Relaxed structures from a DFT study of the reaction O-Zr(C5H5)(NMe2)2* + O → O-Zr(C5H5)(NMe2)(NMeCH2)* + OH (hydrogen abstraction by a radical; following O-H* + ZrCp(NMe2)3 → O-Zr(C5H5)(NMe2)2* + HNMe2; the grafted Zr is bonded to two O of the surface) on hydroxylated monoclinic ZrO2(-111), with 4.5 bridging OH per nm²

They can include metastable forms and reference structures, such as a clean host or a free molecule. Learned potentials proposed many of the starting structures, and made any amorphous part.

A slab (C9H27N2O78Zr37, net moment 1 μB), relaxed in r2SCAN+rVV10 with the first 45 atoms held:
153
Lattice="11.9703 0 0 -4.9808 11.1149 0 0 0 27.5" pbc="T T F"
H 0.136 2.003 6.001
H 6.455 5.707 6.001
H 0.808 9.414 6
H 7.439 2.71 6.131
H 1.79 6.416 6.131
H -3.862 10.115 6.135
O -0.314 2.757 6.399
O 6.005 6.461 6.4
O 0.357 10.167 6.4
O 7.946 3.331 6.665
O 2.297 7.037 6.664
O -3.355 10.739 6.665
O 10.665 0.424 7.316
O 5.014 4.129 7.315
O -0.636 7.834 7.316
O 4.15 0.677 7.63
O 8.146 0.699 7.563
Zr 9.684 2.355 7.648
O -1.501 4.382 7.631
O 2.496 4.404 7.561
Zr 4.033 6.059 7.648
O -3.154 8.109 7.562
O 4.819 8.087 7.63
Zr -1.617 9.764 7.648
Zr 3.741 2.632 8.046
Zr -1.91 6.337 8.046
Zr 4.411 10.042 8.046
Zr 6.226 0.108 8.101
Zr 0.575 3.813 8.1
Zr 6.894 7.518 8.101
O 1.75 2.014 8.175
O 8.07 5.719 8.178
O 2.42 9.424 8.178
Zr 0.501 0.4 8.405
Zr 6.821 4.106 8.405
Zr 1.17 7.811 8.405
O 5.89 2.14 8.743
O 0.24 5.845 8.743
O 6.559 9.55 8.743
O -0.659 2.231 9.026
O 5.661 5.936 9.027
O 0.01 9.641 9.027
O 8.57 3.07 9.241
O 2.919 6.775 9.241
O -2.731 10.48 9.24
O 3.789 3.007 9.976
O -1.866 6.69 9.994
O 4.471 10.424 9.997
O 6.687 0.18 10.314
O 1.018 3.901 10.306
O 7.356 7.593 10.344
O 0.244 0.317 10.545
O 6.57 4.021 10.541
O 0.914 7.728 10.544
Zr 5.567 2.024 10.84
Zr -0.096 5.733 10.838
Zr 6.21 9.458 10.892
O 4.251 0.47 11.042
O 4.92 7.874 11.032
O -1.403 4.163 11.085
Zr -0.272 2.334 11.165
Zr 6.041 6.035 11.166
Zr 0.396 9.747 11.158
Zr -2.679 10.962 11.245
Zr 8.616 3.523 11.287
Zr 2.97 7.266 11.254
O 9.755 1.727 11.43
O 4.08 5.448 11.382
O -1.576 9.131 11.384
Zr 8.462 0.145 11.61
Zr 2.776 3.88 11.559
Zr -2.879 7.566 11.594
O 1.784 1.882 11.862
O 8.105 5.527 11.933
O 2.466 9.293 11.893
O 7.301 1.977 12.079
O 1.638 5.699 12.103
O -3.994 9.415 12.128
O 4.558 2.988 12.391
O -1.092 6.62 12.434
O 5.243 10.315 12.496
O -0.236 2.763 13.219
O 6.075 6.466 13.201
O 0.414 10.121 13.173
O 3.312 7.332 13.38
O -2.328 11.078 13.384
O 8.927 3.563 13.555
O 8.171 0.072 13.725
O 2.437 3.749 13.662
O -3.24 7.446 13.685
Zr 1.536 1.766 14.002
Zr 2.163 9.183 14.014
Zr 7.815 5.448 14.055
O 0.252 0.192 14.346
Zr 4.549 3.245 14.346
Zr 2.141 5.791 14.312
Zr -3.55 9.493 14.306
O 5.645 1.412 14.402
Zr 7.624 1.986 14.386
Zr -1.056 6.98 14.365
O 0.946 7.586 14.357
O 6.578 3.839 14.534
Zr 5.26 10.684 14.572
Zr -1.242 3.616 14.801
O 0.2 5.197 14.847
O 4.169 5.225 14.777
Zr 4.957 7.234 14.775
O -1.49 8.908 14.767
O 6.505 8.895 14.842
Zr -0.696 10.95 14.757
O 3.978 9.118 15.031
O -2.318 5.473 15.059
O 9.787 1.655 15.222
O 3.29 1.793 15.159
O 0.533 2.621 15.733
O 1.099 10.12 15.73
O 6.703 6.318 15.774
O 3.013 6.824 16.047
O -2.566 10.559 16.016
H 1.605 10.871 16.105
H 1.084 3.244 16.215
H 7.212 7 16.226
H 2.026 0.245 16.383
O 7.48 1.432 16.352
H 2.532 7.577 16.411
H 8.069 4.004 16.631
H -0.075 0.981 16.977
N 5.293 10.722 16.993
N 10.108 3.567 17.146
H 5.668 8.66 17.225
H -4.591 10.406 17.168
C 8.882 4.178 17.327
C 11.605 0.034 17.446
Zr 9.142 1.504 17.35
H 3.973 9.136 17.425
H -0.374 5.016 17.561
C 4.998 9.44 17.621
C -0.816 4.117 18.011
H 8.757 4.971 18.054
H -0.025 3.382 18.162
H 11.66 0.141 18.539
H 5.159 9.465 18.705
H 6.28 1.37 18.811
H -1.219 4.395 18.989
H 2.811 10.302 19.107
C 7.291 1.347 19.186
C 8.098 0.201 19.312
C 8.064 2.47 19.536
H 7.714 3.488 19.561
C 9.371 0.614 19.775
C 9.36 2.016 19.9
H 5.219 11.085 20.021
H 10.175 2.624 20.262

A slab (C9H27N2O78Zr37, net moment 1 μB), relaxed in r2SCAN+rVV10 with the first 45 atoms held:
153
Lattice="11.9703 0 0 -4.9808 11.1149 0 0 0 27.5" pbc="T T F"
H 0.136 2.003 6.001
H 6.455 5.707 6.001
H 0.808 9.414 6
H 7.439 2.71 6.131
H 1.79 6.416 6.131
H -3.862 10.115 6.135
O -0.314 2.757 6.399
O 6.005 6.461 6.4
O 0.357 10.167 6.4
O 7.946 3.331 6.665
O 2.297 7.037 6.664
O -3.355 10.739 6.665
O 10.665 0.424 7.316
O 5.014 4.129 7.315
O -0.636 7.834 7.316
O 4.15 0.677 7.63
O 8.146 0.699 7.563
Zr 9.684 2.355 7.648
O -1.501 4.382 7.631
O 2.496 4.404 7.561
Zr 4.033 6.059 7.648
O -3.154 8.109 7.562
O 4.819 8.087 7.63
Zr -1.617 9.764 7.648
Zr 3.741 2.632 8.046
Zr -1.91 6.337 8.046
Zr 4.411 10.042 8.046
Zr 6.226 0.108 8.101
Zr 0.575 3.813 8.1
Zr 6.894 7.518 8.101
O 1.75 2.014 8.175
O 8.07 5.719 8.178
O 2.42 9.424 8.178
Zr 0.501 0.4 8.405
Zr 6.821 4.106 8.405
Zr 1.17 7.811 8.405
O 5.89 2.14 8.743
O 0.24 5.845 8.743
O 6.559 9.55 8.743
O -0.659 2.231 9.026
O 5.661 5.936 9.027
O 0.01 9.641 9.027
O 8.57 3.07 9.241
O 2.919 6.775 9.241
O -2.731 10.48 9.24
O 3.789 3.009 9.975
O -1.866 6.688 9.994
O 4.471 10.422 9.996
O 6.686 0.18 10.312
O 1.017 3.902 10.307
O 7.357 7.591 10.344
O 0.244 0.315 10.545
O 6.569 4.023 10.541
O 0.915 7.727 10.544
Zr 5.564 2.026 10.838
Zr -0.094 5.733 10.839
Zr 6.216 9.455 10.884
O 4.251 0.469 11.039
O 4.922 7.876 11.034
O -1.404 4.163 11.085
Zr -0.275 2.336 11.172
Zr 6.041 6.035 11.173
Zr 0.395 9.746 11.157
Zr -2.678 10.96 11.243
Zr 8.616 3.524 11.285
Zr 2.972 7.266 11.256
O 9.752 1.726 11.425
O 4.081 5.449 11.383
O -1.574 9.128 11.383
Zr 8.455 0.149 11.603
Zr 2.775 3.882 11.558
Zr -2.876 7.561 11.595
O 1.784 1.882 11.857
O 8.105 5.525 11.936
O 2.469 9.293 11.891
O 7.298 1.98 12.07
O 1.639 5.701 12.103
O -3.991 9.41 12.126
O 4.553 2.984 12.39
O -1.091 6.615 12.437
O 5.246 10.323 12.486
O -0.243 2.757 13.227
O 6.071 6.467 13.208
O 0.418 10.126 13.172
O 3.314 7.334 13.385
O -2.321 11.072 13.379
O 8.935 3.55 13.564
O 8.17 0.082 13.719
O 2.437 3.753 13.66
O -3.231 7.437 13.689
Zr 1.537 1.766 13.991
Zr 2.164 9.18 14.01
Zr 7.808 5.447 14.057
O 0.267 0.182 14.344
Zr 4.545 3.251 14.345
Zr 2.142 5.794 14.316
O 0.941 7.585 14.349
Zr -3.541 9.487 14.302
O 5.648 1.417 14.411
Zr 7.627 2.001 14.376
Zr -1.059 6.967 14.369
O 6.569 3.848 14.499
Zr 5.276 10.672 14.533
Zr -1.242 3.609 14.842
O 4.163 5.228 14.793
Zr 4.961 7.245 14.797
O -1.482 8.9 14.765
O 6.506 8.887 14.8
Zr -0.695 10.953 14.751
O 0.195 5.195 14.859
O 3.974 9.133 15.023
O -2.328 5.446 15.07
O 9.825 1.616 15.231
O 3.289 1.791 15.153
O 0.55 2.613 15.718
O 1.101 10.118 15.734
O 6.706 6.316 15.777
O 2.999 6.838 16.05
O -2.554 10.555 16.014
H 1.603 10.862 16.116
H 1.104 3.216 16.22
H 7.184 6.993 16.268
H 2.045 0.251 16.367
O 7.501 1.568 16.355
H 2.506 7.583 16.412
H -0.056 0.966 16.927
N 5.363 10.659 17.007
H 8.201 4.425 17.131
N 10.13 3.52 17.25
H -4.519 10.426 17.233
Zr 9.165 1.47 17.326
H -2.444 5.555 17.386
H 4.139 8.964 17.372
C 11.653 0.044 17.456
C 9.158 4.557 17.64
C 5.087 9.433 17.577
H -0.061 4.619 17.668
H 0.024 2.893 18.07
C -0.633 3.761 18.055
H 5.706 9.065 18.39
H 11.677 0.22 18.539
H 6.257 0.905 18.637
H 8.98 4.534 18.721
C 7.238 1.046 19.063
H -0.894 4.002 19.092
H 3.076 10.101 19.111
C 8.195 0.042 19.279
H 7.327 3.243 19.319
C 7.817 2.285 19.393
C 9.37 0.656 19.783
C 9.136 2.042 19.855
H 10.267 0.142 20.09
H 9.825 2.782 20.23

A slab (C9H27N2O78Zr37, net moment 1 μB), relaxed in r2SCAN+rVV10 with the first 45 atoms held:
153
Lattice="11.9703 0 0 -4.9808 11.1149 0 0 0 27.5" pbc="T T F"
H 0.136 2.003 6.001
H 6.455 5.707 6.001
H 0.808 9.414 6
H 7.439 2.71 6.131
H 1.79 6.416 6.131
H -3.862 10.115 6.135
O -0.314 2.757 6.399
O 6.005 6.461 6.4
O 0.357 10.167 6.4
O 7.946 3.331 6.665
O 2.297 7.037 6.664
O -3.355 10.739 6.665
O 10.665 0.424 7.316
O 5.014 4.129 7.315
O -0.636 7.834 7.316
O 4.15 0.677 7.63
O 8.146 0.699 7.563
Zr 9.684 2.355 7.648
O -1.501 4.382 7.631
O 2.496 4.404 7.561
Zr 4.033 6.059 7.648
O -3.154 8.109 7.562
O 4.819 8.087 7.63
Zr -1.617 9.764 7.648
Zr 3.741 2.632 8.046
Zr -1.91 6.337 8.046
Zr 4.411 10.042 8.046
Zr 6.226 0.108 8.101
Zr 0.575 3.813 8.1
Zr 6.894 7.518 8.101
O 1.75 2.014 8.175
O 8.07 5.719 8.178
O 2.42 9.424 8.178
Zr 0.501 0.4 8.405
Zr 6.821 4.106 8.405
Zr 1.17 7.811 8.405
O 5.89 2.14 8.743
O 0.24 5.845 8.743
O 6.559 9.55 8.743
O -0.659 2.231 9.026
O 5.661 5.936 9.027
O 0.01 9.641 9.027
O 8.57 3.07 9.241
O 2.919 6.775 9.241
O -2.731 10.48 9.24
O 3.791 3.011 9.975
O -1.864 6.691 9.994
O 4.47 10.426 9.996
O 6.686 0.177 10.312
O 1.019 3.905 10.309
O 7.357 7.59 10.34
O 0.243 0.316 10.546
O 6.569 4.022 10.541
O 0.917 7.73 10.544
Zr 5.567 2.023 10.838
Zr -0.094 5.734 10.839
Zr 6.215 9.455 10.883
O 4.251 0.467 11.039
O 4.92 7.876 11.028
O -1.404 4.164 11.081
Zr -0.274 2.337 11.172
Zr 6.042 6.034 11.164
Zr 0.395 9.747 11.163
Zr -2.679 10.959 11.244
Zr 8.617 3.521 11.285
Zr 2.971 7.27 11.254
O 9.755 1.724 11.43
O 4.081 5.451 11.386
O -1.572 9.129 11.386
Zr 8.454 0.149 11.606
Zr 2.777 3.883 11.558
Zr -2.877 7.564 11.594
O 1.788 1.881 11.855
O 8.109 5.526 11.93
O 2.465 9.296 11.899
O 7.3 1.977 12.068
O 1.642 5.706 12.106
O -3.993 9.408 12.117
O 4.553 2.978 12.39
O -1.088 6.62 12.436
O 5.235 10.31 12.487
O -0.237 2.772 13.22
O 6.077 6.47 13.196
O 0.42 10.135 13.182
O 3.319 7.347 13.386
O -2.319 11.069 13.381
O 8.937 3.556 13.562
O 8.173 0.08 13.731
O 2.44 3.752 13.659
O -3.228 7.442 13.688
Zr 1.539 1.764 13.986
Zr 7.814 5.444 14.048
Zr 2.17 9.191 14.023
O 0.256 0.187 14.303
Zr 4.548 3.243 14.344
Zr 2.141 5.796 14.313
Zr -3.552 9.487 14.306
O 5.651 1.414 14.426
Zr 7.633 2.006 14.394
Zr -1.055 6.978 14.369
O 0.948 7.593 14.351
O 6.569 3.851 14.487
Zr 5.271 10.678 14.533
Zr -1.241 3.618 14.836
O 4.168 5.227 14.775
Zr 4.959 7.237 14.77
O -1.479 8.91 14.776
O 6.497 8.881 14.798
Zr -0.706 10.954 14.759
O 0.197 5.209 14.855
O -2.325 5.455 15.064
O 3.978 9.132 15.071
O 9.837 1.624 15.22
O 3.287 1.78 15.151
O 0.564 2.644 15.7
O 1.095 10.124 15.746
O 6.706 6.313 15.77
O 3.016 6.828 16.049
O -2.644 10.522 16.019
H 1.599 10.866 16.126
H 1.118 3.235 16.215
H 7.225 6.978 16.234
H 1.871 0.156 16.409
O 7.528 1.619 16.364
H 2.539 7.583 16.413
H -0.097 1.144 16.775
N 5.475 10.691 16.957
H 8.175 4.392 17.103
N 10.133 3.555 17.247
H 6.14 8.734 17.272
C 11.497 0.345 17.406
Zr 9.208 1.494 17.352
H 9.458 5.57 17.367
H 4.393 8.96 17.474
C 9.122 4.56 17.622
H -0.102 4.73 17.64
C 5.367 9.411 17.652
C -0.637 3.855 18.04
H 0.049 3.009 18.064
H 0.104 0.027 18.27
H 6.382 0.692 18.649
H 8.93 4.536 18.701
H 5.524 9.522 18.729
C 7.344 0.934 19.073
H -0.9 4.097 19.077
H 3.357 10.074 19.175
C 8.393 0.027 19.311
H 7.231 3.136 19.284
C 7.801 2.226 19.39
C 9.501 0.758 19.814
C 9.132 2.116 19.861
H 10.45 0.351 20.125
H 9.752 2.925 20.213
